Relaxed crystal structures

ZrCuZn (Imma), relaxed in r2SCAN:
{"group": "Imma", "cell": {"a": 5.129, "b": 5.145, "c": 7.225}, "sites": [["Zr", "4e", 0, 0.25, 0.6256], ["Cu", "4a", 0, 0, 0], ["Zn", "4c", 0.25, 0.25, 0.25]]}

Zr2Cu3Be (P63/mmc), relaxed in r2SCAN:
{"group": "P6_3/mmc", "cell": {"a": 5.038, "c": 7.884}, "sites": [["Zr", "4f", "1/3", "2/3", 0.0478], ["Be", "2a", 0, 0, 0], ["Cu", "6h", 0.8358, 0.6716, 0.25]]}

Zr3Cu2Zn4 (I41/amd), relaxed in r2SCAN:
{"group": "I4_1/amd", "origin": 2, "cell": {"a": 5.156, "c": 21.8}, "sites": [["Zr", "4a", 0, 0.75, 0.125], ["Zr", "8e", 0, 0.25, 0.2087], ["Cu", "8c", 0, 0, 0], ["Zn", "16h", 0, -0.0026, 0.3318]]}

ZrCuZn (P4122), relaxed in r2SCAN:
{"group": "P4_122", "cell": {"a": 5.124, "c": 7.261}, "sites": [["Zr", "4c", 0.2462, 0.2462, 0.375], ["Cu", "4a", 0, 0.2483, 0], ["Zn", "4b", 0.5, 0.246, 0]]}
